Relaxed point defects in Cd2SeTe (P3m1)

Each is one defect in a periodic cell, named by the atoms that it adds and removes. Nearby atoms may have rearranged, and its site needn't be the most stable one. Unless it was free, the lattice is the bulk crystal's, which may come from another functional.

Cd in place of one Se atom (Cd25Se11Te12, charge -3, atomic moments summing to 0.5 μB), relaxed in r2SCAN+rVV10:
48
Lattice="8.9181 0 -7.3027 -4.4591 7.7233 -7.3027 4.4591 7.7233 7.3027" pbc="T T T"
Cd 4.998 8.841 -11.864
Te 2.105 9.022 -8.46
Te 4.436 5.135 -8.38
Te 6.637 8.951 -8.342
Cd 2.193 6.466 -7.375
Cd 4.375 10.296 -7.358
Cd 6.717 6.388 -7.252
Cd -2.341 6.526 -7.313
Cd 8.817 10.284 -7.275
Cd 8.389 2.93 -6.562
Se 0.49 10.572 -4.767
Se 4.438 2.602 -4.674
Se 2.274 6.425 -4.718
Se -2.294 6.494 -4.677
Se 4.543 10.235 -4.703
Se 6.587 14.008 -4.716
Se 6.852 6.326 -4.625
Se 8.958 10.284 -4.639
Cd 9.137 4.402 -4.274
Cd 6.773 1.325 -4.112
Cd -0.053 5.237 -3.979
Cd 6.749 8.887 -3.983
Cd 4.559 5.192 -3.937
Cd 2.385 8.938 -3.857
Cd 4.408 12.776 -3.889
Cd 8.906 12.871 -3.949
Cd 2.248 1.417 -3.648
Cd -1.94 10.484 -3.646
Te 8.822 5.085 -1.288
Te -0.035 5.101 -1.163
Te 4.403 5.133 -1.082
Te 6.596 8.979 -1.113
Te -0.075 12.864 -1.109
Te 2.155 8.983 -1.04
Te 11.149 9.026 -1.005
Te 4.354 12.889 -1.041
Te 1.852 1.466 -0.817
Cd 10.971 6.37 -0.065
Cd 4.306 2.496 -0.022
Cd 2.146 6.38 0.031
Cd 6.692 6.376 -0.028
Cd 8.829 10.244 -0.037
Cd 4.392 10.283 0.014
Se 6.828 6.626 2.627
Se 4.494 10.346 2.642
Se 2.259 6.503 2.658
Cd 4.595 5.409 3.332
Cd 2.302 9.038 3.456

Cd in place of one Te atom (Cd25Se12Te11, charge +4), relaxed in r2SCAN+rVV10:
48
Lattice="8.9181 0 -7.3027 -4.4591 7.7233 -7.3027 4.4591 7.7233 7.3027" pbc="T T T"
Cd 6.712 11.556 -10.353
Te 4.322 5.185 -8.331
Te 2.197 8.824 -8.337
Cd 8.901 2.608 -7.262
Cd -0.005 10.2 -7.335
Cd 4.371 2.606 -7.248
Cd 6.631 5.937 -7.172
Cd 6.681 14.207 -7.183
Cd 2.073 6.306 -7.126
Cd 3.959 10.432 -7.077
Cd -2.205 8.781 -5.002
Se -2.24 6.218 -4.771
Se 6.513 6.569 -4.668
Se 4.532 2.641 -4.608
Se 4.408 10.342 -4.566
Se -0.058 10.358 -4.587
Se 6.76 14.22 -4.596
Se 9.064 2.673 -4.509
Se 2.197 6.461 -4.539
Se 8.976 10.277 -4.5
Cd 8.702 5.433 -3.957
Cd 0.032 5.075 -3.89
Cd 6.67 9.119 -3.859
Cd 6.72 1.335 -3.84
Cd 2.329 1.384 -3.833
Cd 4.386 5.154 -3.761
Cd 2.206 9.013 -3.801
Cd 4.592 12.91 -3.801
Cd 8.898 12.868 -3.818
Te -0.219 12.679 -1.185
Te 9.05 5.028 -1.115
Te 6.704 8.951 -1.064
Te 4.499 5.078 -0.952
Te 0.027 5.159 -1.049
Te 2.164 8.841 -1.005
Te 4.456 12.645 -1.026
Te 2.157 1.129 -0.944
Te 11.109 9.032 -0.899
Cd 6.756 6.401 -0.051
Cd 2.204 13.887 -0.138
Cd 2.262 6.304 0.133
Cd 4.429 10.067 0.074
Cd 0.423 10.437 0.29
Se 6.943 6.562 2.593
Se 4.503 10.233 2.703
Se 2.276 6.41 2.776
Cd 4.777 5.353 3.231
Cd 2.322 9.028 3.614

Cd in place of one Te atom (Cd25Se12Te11, charge -2), relaxed in r2SCAN+rVV10:
48
Lattice="8.9181 0 -7.3027 -4.4591 7.7233 -7.3027 4.4591 7.7233 7.3027" pbc="T T T"
Cd 4.51 5.237 -11.08
Cd 6.323 8.779 -8.919
Te 2.617 9.175 -8.344
Te 4.797 5.439 -8.247
Cd 0.161 10.195 -7.499
Cd 2.366 6.557 -7.389
Cd 4.511 2.805 -7.319
Cd 6.75 14.109 -7.343
Cd 5.121 10.453 -7.063
Cd 7.235 6.917 -7.046
Cd 8.016 9.718 -6.918
Se 8.877 2.678 -4.908
Se -2.258 6.331 -4.947
Se 0.039 10.289 -4.859
Se 4.49 2.59 -4.652
Se 2.236 6.488 -4.714
Se 6.723 14.2 -4.66
Se 6.696 6.444 -4.462
Se 4.418 10.284 -4.479
Se 8.862 10.345 -4.457
Cd -2.247 8.977 -4.204
Cd -0.026 5.185 -4.036
Cd 6.792 1.347 -3.868
Cd 4.42 5.167 -3.874
Cd 8.958 5.13 -3.839
Cd 2.148 9.024 -3.753
Cd 4.505 12.886 -3.847
Cd 6.658 9.014 -3.636
Te 0 5.117 -1.213
Te 2.298 1.125 -1.105
Te 11.09 8.981 -1.065
Te 4.439 5.152 -1.046
Te 8.87 5.192 -1.013
Te -0.186 12.423 -1.046
Te 4.569 12.885 -1.026
Te 1.836 9.11 -0.929
Te 6.643 9.129 -0.827
Cd 2.052 13.878 -0.279
Cd 0.04 2.551 -0.235
Cd 2.179 6.468 -0.1
Cd 6.661 6.464 0.048
Cd 4.208 10.259 -0.038
Se 2.229 6.434 2.583
Se 4.429 10.279 2.627
Se 6.667 6.391 2.699
Cd 2.194 8.994 3.406
Cd 6.692 9.008 3.367
Cd 4.399 5.069 3.451

Cd in place of one Te atom (Cd25Se12Te11, charge +1, atomic moments summing to 0.4 μB), relaxed in r2SCAN+rVV10:
48
Lattice="8.9181 0 -7.3027 -4.4591 7.7233 -7.3027 4.4591 7.7233 7.3027" pbc="T T T"
Cd 6.704 8.984 -8.564
Te 4.402 5.248 -8.369
Te 2.382 8.977 -8.402
Cd 0.092 10.261 -7.421
Cd 4.437 2.633 -7.321
Cd 2.121 6.446 -7.259
Cd 6.642 6.245 -7.14
Cd 4.535 10.24 -7.135
Cd 8.886 10.358 -7.117
Se -2.235 6.394 -4.767
Se 0.047 10.321 -4.777
Se 4.493 2.615 -4.674
Se 8.963 2.602 -4.73
Se 6.699 14.197 -4.68
Se 2.232 6.454 -4.635
Se 6.725 6.477 -4.571
Se 4.458 10.314 -4.541
Se 8.92 10.314 -4.534
Cd -2.163 8.981 -4.049
Cd 6.74 1.337 -3.947
Cd 8.981 5.138 -3.891
Cd -0.014 5.157 -3.942
Cd 4.467 5.169 -3.873
Cd 2.195 9.024 -3.89
Cd 4.486 12.93 -3.884
Cd 8.926 12.931 -3.905
Cd 6.684 9.047 -3.79
Te 2.26 1.244 -1.09
Te 8.927 5.031 -1.06
Te -0.056 5.212 -1.096
Te 4.438 5.157 -1.061
Te 2.045 9 -1.054
Te -0.13 12.785 -1.126
Te 4.423 12.825 -1.066
Te 6.641 9.011 -0.983
Te 11.125 9.033 -1.042
Cd 0.031 2.584 -0.072
Cd 2.136 14.077 -0.103
Cd 2.208 6.42 0.013
Cd 6.708 6.393 -0.012
Cd 11.084 6.45 -0.013
Cd 4.337 10.246 0.001
Se 2.256 6.458 2.643
Se 6.716 6.458 2.629
Se 4.47 10.304 2.637
Cd 4.499 5.143 3.333
Cd 2.277 9.011 3.447
Cd 6.723 9.038 3.385

Cd in place of one Te atom (Cd25Se12Te11, charge +3, atomic moments summing to 0.5 μB), relaxed in r2SCAN+rVV10:
48
Lattice="8.9181 0 -7.3027 -4.4591 7.7233 -7.3027 4.4591 7.7233 7.3027" pbc="T T T"
Cd 6.642 10.947 -9.256
Te 4.354 5.176 -8.36
Te 2.265 8.847 -8.429
Cd 0.033 10.161 -7.382
Cd -2.219 6.412 -7.274
Cd 2.094 6.331 -7.206
Cd 6.636 5.944 -7.135
Cd 3.992 10.439 -7.101
Se 4.475 2.607 -4.674
Se 8.933 2.625 -4.673
Se 0.066 10.316 -4.705
Se -2.221 6.429 -4.633
Se 2.241 6.438 -4.609
Se 6.664 6.47 -4.616
Se 4.481 10.322 -4.596
Se 8.968 10.325 -4.564
Se 6.707 14.181 -4.616
Cd -2.19 9.01 -4.23
Cd 6.688 1.328 -3.957
Cd 8.912 5.222 -3.977
Cd 0.031 5.122 -3.919
Cd 2.252 8.995 -3.889
Cd 6.725 9.039 -3.899
Cd 8.919 12.917 -3.858
Cd 4.444 5.139 -3.839
Cd 4.499 12.909 -3.84
Te 2.194 1.22 -1.074
Te 8.962 5.125 -1.087
Te 0.006 5.193 -1.085
Te 2.177 8.852 -1.078
Te 6.689 8.976 -1.092
Te -0.096 12.808 -1.134
Te 4.463 5.05 -1.029
Te 11.126 9.022 -1.019
Te 4.377 12.756 -1.038
Cd 0.004 2.596 -0.055
Cd 6.601 6.447 -0.001
Cd 4.413 10.164 -0.005
Cd 8.876 10.303 -0.005
Cd 2.26 6.316 0.096
Cd 11.143 6.503 0.093
Cd 0.446 10.453 0.223
Se 6.777 6.475 2.615
Se 4.479 10.292 2.625
Se 2.275 6.443 2.712
Cd 4.575 5.197 3.264
Cd 6.723 9.049 3.394
Cd 2.307 9.021 3.479

Cd in place of one Te atom (Cd25Se12Te11, charge -1, atomic moments summing to 0.5 μB), relaxed in r2SCAN+rVV10:
48
Lattice="8.9181 0 -7.3027 -4.4591 7.7233 -7.3027 4.4591 7.7233 7.3027" pbc="T T T"
Cd 6.238 8.734 -8.979
Te 2.623 9.115 -8.353
Te 4.722 5.395 -8.262
Cd 0.178 10.215 -7.501
Cd 2.308 6.516 -7.359
Cd 4.532 2.758 -7.292
Cd 6.755 14.118 -7.341
Cd 7.024 6.855 -7.024
Cd 8.028 9.809 -7.025
Cd 5.009 10.333 -6.996
Se 8.888 2.695 -4.932
Se -2.249 6.34 -4.939
Se 0.053 10.287 -4.859
Se 2.247 6.476 -4.692
Se 6.734 14.2 -4.665
Se 4.513 2.599 -4.632
Se 8.866 10.339 -4.52
Se 6.741 6.489 -4.431
Se 4.429 10.277 -4.42
Cd -2.242 8.994 -4.252
Cd -0.026 5.195 -4.008
Cd 6.818 1.35 -3.899
Cd 4.456 5.179 -3.881
Cd 4.51 12.906 -3.862
Cd 8.999 5.127 -3.842
Cd 8.976 12.944 -3.813
Cd 2.135 9.004 -3.746
Cd 6.701 9.059 -3.593
Te -0.048 5.233 -1.169
Te 2.296 1.166 -1.105
Te 4.462 5.164 -1.056
Te 11.111 8.982 -1.074
Te -0.176 12.45 -1.063
Te 8.926 5.088 -1.002
Te 4.536 12.866 -1.04
Te 1.818 9.112 -0.922
Te 6.646 9.107 -0.793
Cd 0.036 2.619 -0.266
Cd 2.057 13.91 -0.262
Cd 2.213 6.477 -0.083
Cd 6.718 6.423 0.032
Cd 4.204 10.263 -0.004
Se 2.256 6.443 2.592
Se 6.682 6.399 2.686
Se 4.437 10.298 2.651
Cd 4.428 5.072 3.428
Cd 2.195 9.002 3.403
Cd 6.704 9.015 3.363

Te in place of one Cd atom (Cd47Se24Te25, charge +2), relaxed in r2SCAN+rVV10:
96
Lattice="0 0 14.6054 13.3772 7.7233 0 0 15.4466 0" pbc="T T T"
Cd 4.523 2.616 0.047
Cd 6.665 6.422 0.019
Cd 6.705 14.134 0.024
Cd 13.365 18.052 0.023
Cd 2.286 6.469 0.056
Cd 8.883 10.331 0.062
Cd 2.209 14.099 0.072
Cd 11.073 14.167 0.074
Cd 11.156 21.846 0.052
Se 6.679 6.427 2.647
Se 4.456 10.298 2.598
Se 8.915 18.019 2.595
Se 2.229 6.443 2.673
Se 11.135 6.441 2.672
Se 8.913 10.29 2.678
Se 2.23 14.158 2.685
Se 6.694 14.151 2.651
Se 11.149 14.159 2.685
Se 4.456 18.009 2.666
Se 13.37 18.033 2.652
Se -0.001 2.579 2.902
Cd 4.464 5.145 3.431
Cd 2.234 9.041 3.412
Cd 6.657 9.005 3.405
Cd 4.474 12.848 3.417
Cd 8.908 12.874 3.44
Cd 6.711 16.731 3.405
Cd 11.132 16.76 3.411
Cd 8.899 20.573 3.41
Cd 13.364 20.594 3.438
Cd 0.008 5.218 3.519
Cd 11.092 8.982 3.515
Cd 2.279 16.704 3.518
Te 4.467 5.15 6.242
Te 2.232 9.031 6.228
Te 6.666 9.001 6.22
Te 0.008 12.874 6.247
Te 4.474 12.863 6.23
Te 8.917 12.871 6.248
Te 6.708 16.728 6.221
Te 11.144 16.752 6.227
Te 8.91 20.584 6.227
Te 0.006 5.185 6.317
Te 11.115 8.994 6.312
Te 2.263 16.721 6.319
Cd 13.375 10.297 7.231
Cd 6.701 6.439 7.285
Cd 2.273 6.474 7.291
Cd -0.001 10.295 7.284
Cd 4.461 10.3 7.296
Cd 8.864 10.302 7.289
Cd 2.25 14.119 7.298
Cd 6.687 14.165 7.285
Cd 11.117 14.195 7.29
Cd 4.514 18.033 7.29
Cd 8.919 18.021 7.296
Cd 11.14 21.838 7.286
Se 6.677 6.432 9.93
Se 2.247 6.465 9.943
Se 4.452 10.295 9.944
Se 8.875 10.294 9.939
Se 13.367 10.292 9.906
Se 2.24 14.126 9.946
Se 6.692 14.151 9.931
Se 11.12 14.183 9.941
Se 4.495 18.027 9.941
Se 8.916 18.018 9.943
Se 13.371 18.031 9.931
Se 11.126 21.841 9.939
Cd 11.116 8.986 10.485
Cd 13.372 12.892 10.475
Cd 2.245 16.727 10.467
Cd 8.878 5.134 10.723
Cd 4.458 5.154 10.7
Cd 2.215 9.045 10.724
Cd 6.654 8.991 10.723
Cd 4.483 12.856 10.717
Cd 8.907 12.867 10.695
Cd 6.712 16.711 10.715
Cd 11.147 16.763 10.718
Cd 13.372 20.593 10.7
Te 11.105 8.995 13.43
Te 13.374 12.938 13.432
Te 2.288 16.705 13.424
Te 4.443 5.147 13.529
Te 8.918 5.176 13.546
Te 2.205 9.012 13.547
Te 6.715 8.997 13.546
Te 4.446 12.908 13.54
Te 8.92 12.859 13.528
Te 6.677 16.71 13.539
Te 11.176 16.702 13.543
Te 13.372 20.612 13.532
Te 0.026 2.583 14.57
Cd 4.466 10.309 14.558
Cd 8.928 18.017 14.555

One Cd vacancy (Cd47Se24Te24, charge -2), relaxed in r2SCAN+rVV10:
95
Lattice="0 0 14.6054 13.3772 7.7233 0 0 15.4466 0" pbc="T T T"
Se 0.02 2.589 2.371
Se 4.451 2.569 2.614
Se 2.222 6.438 2.609
Se 6.697 6.444 2.632
Se 11.161 6.477 2.609
Se 0.013 10.318 2.632
Se 4.473 10.311 2.636
Se 8.954 10.292 2.609
Se 2.246 14.2 2.612
Se 6.711 14.166 2.632
Se 11.189 14.157 2.612
Se 8.932 18.032 2.632
Cd 2.115 1.375 3.376
Cd 0.025 5.013 3.373
Cd 4.448 5.144 3.369
Cd 8.961 5.181 3.383
Cd 2.24 8.996 3.386
Cd 6.732 9.035 3.388
Cd 11.295 9.102 3.365
Cd 0.015 12.921 3.37
Cd 4.453 12.906 3.387
Cd 8.967 12.867 3.369
Cd 11.167 16.716 3.382
Cd 6.677 16.756 3.385
Te 2.198 1.286 6.225
Te 4.433 5.135 6.223
Te 2.217 8.987 6.232
Te 6.686 9.007 6.232
Te 11.152 9.011 6.214
Te 13.363 12.842 6.222
Te 4.433 12.867 6.231
Te 8.911 12.855 6.224
Te 6.663 16.729 6.23
Te 11.132 16.711 6.227
Te 8.917 20.592 6.229
Te 13.366 20.594 6.224
Cd 4.418 2.557 7.317
Cd 2.194 6.406 7.321
Cd 6.667 6.419 7.283
Cd 11.142 6.452 7.314
Cd 4.444 10.285 7.292
Cd 8.931 10.277 7.317
Cd 6.677 14.144 7.285
Cd 11.148 14.129 7.313
Cd 2.207 14.172 7.32
Cd 8.902 18.009 7.286
Cd 13.361 18.014 7.284
Cd 13.359 10.286 7.367
Se 6.694 6.445 9.931
Se 0.013 10.317 9.932
Se 4.471 10.31 9.941
Se 6.707 14.166 9.933
Se 8.931 18.034 9.936
Se 0.013 2.588 9.974
Se 4.459 2.578 9.958
Se 2.221 6.439 9.961
Se 11.161 6.465 9.957
Se 8.949 10.295 9.958
Se 2.246 14.192 9.96
Se 11.172 14.165 9.954
Cd 4.461 5.16 10.746
Cd 8.938 5.17 10.728
Cd 2.24 9.015 10.73
Cd 6.714 9.025 10.727
Cd 0.02 12.899 10.748
Cd 4.468 12.893 10.731
Cd 8.942 12.874 10.746
Cd 6.697 16.747 10.729
Cd 11.166 16.742 10.728
Cd 2.244 1.31 10.918
Cd 0.004 5.158 10.915
Cd 11.175 9.022 10.919
Te 4.416 5.119 13.561
Te 8.939 5.163 13.553
Te 2.212 8.959 13.554
Te 6.709 9.012 13.552
Te 8.918 12.844 13.561
Te 4.405 12.882 13.554
Te 6.635 16.743 13.552
Te 11.132 16.675 13.552
Te 13.362 20.61 13.562
Te 1.876 1.472 13.661
Te 11.475 9.201 13.67
Te 13.362 12.479 13.658
Cd 4.277 2.47 14.539
Cd 2.054 6.328 14.534
Cd 11.138 6.614 14.527
Cd 9.062 10.191 14.529
Cd 11.283 14.044 14.533
Cd 2.207 14.336 14.532
Cd 6.653 6.408 14.577
Cd 4.444 10.283 14.583
Cd 6.683 14.139 14.576
Cd 8.901 18.008 14.579
Cd 13.356 18.023 14.576
